Relaxed structures: Ca2Co2BSi

Biaxial strain was applied to Ca2Co2BSi in the (100) plane. Positive strain is tensile. Indices refer to the conventional cell of the ordered crystal (Immm). The atoms and the rest of the lattice relaxed, so that the only stress is the imposed one.

Ca2Co2BSi (Immm), relaxed in r2SCAN (our DFT code):
{"group": "Immm", "cell": {"a": 3.898, "b": 6.015, "c": 9.053}, "sites": [["B", "2d", 0, 0.5, 0], ["Ca", "4i", 0, 0, 0.3038], ["Co", "4g", 0, 0.1986, 0], ["Si", "2b", 0, 0.5, 0.5]]}

Ca2Co2BSi (Immm), relaxed in PBEsol (our DFT code):
{"group": "Immm", "cell": {"a": 3.859, "b": 6.029, "c": 8.95}, "sites": [["B", "2d", 0, 0.5, 0], ["Ca", "4i", 0, 0, 0.3029], ["Co", "4g", 0, 0.1991, 0], ["Si", "2b", 0, 0.5, 0.5]]}

Ca2Co2BSi (Immm), relaxed in HISS (our DFT code):
{"group": "Immm", "cell": {"a": 3.898, "b": 5.915, "c": 9.048}, "sites": [["B", "2d", 0, 0.5, 0], ["Ca", "4i", 0, 0, 0.3045], ["Co", "4g", 0, 0.2, 0], ["Si", "2b", 0, 0.5, 0.5]]}

Ca2Co2BSi (Immm), relaxed in HSE06 (our DFT code):
{"group": "Immm", "cell": {"a": 3.908, "b": 5.956, "c": 9.06}, "sites": [["B", "2d", 0, 0.5, 0], ["Ca", "4i", 0, 0, 0.3043], ["Co", "4g", 0, 0.1994, 0], ["Si", "2b", 0, 0.5, 0.5]]}

Ca2Co2BSi (Immm), relaxed in LDA (CP2K):
{"group": "Immm", "cell": {"a": 3.831, "b": 5.973, "c": 8.861}, "sites": [["B", "2d", 0, 0.5, 0], ["Ca", "4i", 0, 0, 0.3025], ["Co", "4g", 0, 0.1989, 0], ["Si", "2b", 0, 0.5, 0.5]]}

Ca2Co2BSi (Immm), -1% biaxial strain in the (100) plane, relaxed in r2SCAN (our DFT code):
{"group": "Immm", "cell": {"a": 3.93, "b": 5.956, "c": 8.963}, "sites": [["B", "2d", 0, 0.5, 0], ["Ca", "4i", 0, 0, 0.3042], ["Co", "4g", 0, 0.1977, 0], ["Si", "2b", 0, 0.5, 0.5]]}

Ca2Co2BSi (Immm), -1% biaxial strain in the (100) plane, relaxed in PBEsol (our DFT code):
{"group": "Immm", "cell": {"a": 3.896, "b": 5.969, "c": 8.861}, "sites": [["B", "2d", 0, 0.5, 0], ["Ca", "4i", 0, 0, 0.3035], ["Co", "4g", 0, 0.198, 0], ["Si", "2b", 0, 0.5, 0.5]]}

Ca2Co2BSi (Immm), -1% biaxial strain in the (100) plane, relaxed in HSE06 (our DFT code):
{"group": "Immm", "cell": {"a": 3.938, "b": 5.897, "c": 8.968}, "sites": [["B", "2d", 0, 0.5, 0], ["Ca", "4i", 0, 0, 0.3046], ["Co", "4g", 0, 0.1984, 0], ["Si", "2b", 0, 0.5, 0.5]]}

Ca2Co2BSi (Immm), -1% biaxial strain in the (100) plane, relaxed in LDA (CP2K):
{"group": "C2/m", "cell": {"a": 7.064, "b": 8.772, "c": 3.868, "beta": 123.19}, "sites": [["B", "2d", 0, 0.5, 0.5], ["Ca", "4g", 0, 0.3031, 0], ["Co", "4i", 0.1979, 0, 0.1977], ["Si", "2c", 0, 0, 0.5]]}

Ca2Co2BSi (Immm), -2% biaxial strain in the (100) plane, relaxed in r2SCAN (our DFT code):
{"group": "Immm", "cell": {"a": 3.964, "b": 5.896, "c": 8.873}, "sites": [["B", "2d", 0, 0.5, 0], ["Ca", "4i", 0, 0, 0.3046], ["Co", "4g", 0, 0.1967, 0], ["Si", "2b", 0, 0.5, 0.5]]}

Ca2Co2BSi (Immm), -2% biaxial strain in the (100) plane, relaxed in PBEsol (our DFT code):
{"group": "Immm", "cell": {"a": 3.93, "b": 5.908, "c": 8.771}, "sites": [["B", "2d", 0, 0.5, 0], ["Ca", "4i", 0, 0, 0.304], ["Co", "4g", 0, 0.197, 0], ["Si", "2b", 0, 0.5, 0.5]]}

Ca2Co2BSi (Immm), -2% biaxial strain in the (100) plane, relaxed in HSE06 (our DFT code):
{"group": "Immm", "cell": {"a": 3.968, "b": 5.837, "c": 8.878}, "sites": [["B", "2d", 0, 0.5, 0], ["Ca", "4i", 0, 0, 0.305], ["Co", "4g", 0, 0.1976, 0], ["Si", "2b", 0, 0.5, 0.5]]}

Ca2Co2BSi (Immm), -2% biaxial strain in the (100) plane, relaxed in LDA (CP2K):
{"group": "C2/m", "cell": {"a": 7.033, "b": 8.684, "c": 3.903, "beta": 123.69}, "sites": [["B", "2d", 0, 0.5, 0.5], ["Ca", "4g", 0, 0.3038, 0], ["Co", "4i", 0.1969, 0, 0.1967], ["Si", "2c", 0, 0, 0.5]]}

Ca2Co2BSi (Immm), -3% biaxial strain in the (100) plane, relaxed in r2SCAN (our DFT code):
{"group": "Immm", "cell": {"a": 4.003, "b": 5.836, "c": 8.782}, "sites": [["B", "2d", 0, 0.5, 0], ["Ca", "4i", 0, 0, 0.3052], ["Co", "4g", 0, 0.1956, 0], ["Si", "2b", 0, 0.5, 0.5]]}

Ca2Co2BSi (Immm), -3% biaxial strain in the (100) plane, relaxed in PBEsol (our DFT code):
{"group": "Immm", "cell": {"a": 3.967, "b": 5.848, "c": 8.682}, "sites": [["B", "2d", 0, 0.5, 0], ["Ca", "4i", 0, 0, 0.3047], ["Co", "4g", 0, 0.1959, 0], ["Si", "2b", 0, 0.5, 0.5]]}

Ca2Co2BSi (Immm), -3% biaxial strain in the (100) plane, relaxed in HISS (our DFT code):
{"group": "Immm", "cell": {"a": 3.989, "b": 5.739, "c": 8.775}, "sites": [["B", "2d", 0, 0.5, 0], ["Ca", "4i", 0, 0, 0.3054], ["Co", "4g", 0, 0.1976, 0], ["Si", "2b", 0, 0.5, 0.5]]}

Ca2Co2BSi (Immm), -3% biaxial strain in the (100) plane, relaxed in HSE06 (our DFT code):
{"group": "Immm", "cell": {"a": 3.997, "b": 5.778, "c": 8.787}, "sites": [["B", "2d", 0, 0.5, 0], ["Ca", "4i", 0, 0, 0.3053], ["Co", "4g", 0, 0.1968, 0], ["Si", "2b", 0, 0.5, 0.5]]}

Ca2Co2BSi (Immm), -3% biaxial strain in the (100) plane, relaxed in LDA (CP2K):
{"group": "C2/m", "cell": {"a": 7.003, "b": 8.595, "c": 3.938, "beta": 124.2}, "sites": [["B", "2d", 0, 0.5, 0.5], ["Ca", "4g", 0, 0.3045, 0], ["Co", "4i", 0.1959, 0, 0.1957], ["Si", "2c", 0, 0, 0.5]]}

Ca2Co2BSi (Immm), -3% biaxial strain in the (100) plane, other dimensions held, relaxed in r2SCAN (our DFT code):
{"group": "Immm", "cell": {"a": 3.897, "b": 5.836, "c": 8.782}, "sites": [["B", "2d", 0, 0.5, 0], ["Ca", "4i", 0, 0, 0.3037], ["Co", "4g", 0, 0.1968, 0], ["Si", "2b", 0, 0.5, 0.5]]}

Ca2Co2BSi (Immm), -3% biaxial strain in the (100) plane, other dimensions held, relaxed in PBEsol (our DFT code):
{"group": "Immm", "cell": {"a": 3.86, "b": 5.848, "c": 8.682}, "sites": [["B", "2d", 0, 0.5, 0], ["Ca", "4i", 0, 0, 0.3031], ["Co", "4g", 0, 0.1972, 0], ["Si", "2b", 0, 0.5, 0.5]]}

Ca2Co2BSi (Immm), -3% biaxial strain in the (100) plane, other dimensions held, relaxed in HSE06 (our DFT code):
{"group": "Immm", "cell": {"a": 3.908, "b": 5.778, "c": 8.787}, "sites": [["B", "2d", 0, 0.5, 0], ["Ca", "4i", 0, 0, 0.3041], ["Co", "4g", 0, 0.1975, 0], ["Si", "2b", 0, 0.5, 0.5]]}

Ca2Co2BSi (Immm), -3% biaxial strain in the (100) plane, other dimensions held, relaxed in LDA (CP2K):
{"group": "Immm", "cell": {"a": 3.833, "b": 5.792, "c": 8.595}, "sites": [["B", "2d", 0, 0.5, 0], ["Ca", "4i", 0, 0, 0.303], ["Co", "4g", 0, 0.1972, 0], ["Si", "2b", 0, 0.5, 0.5]]}
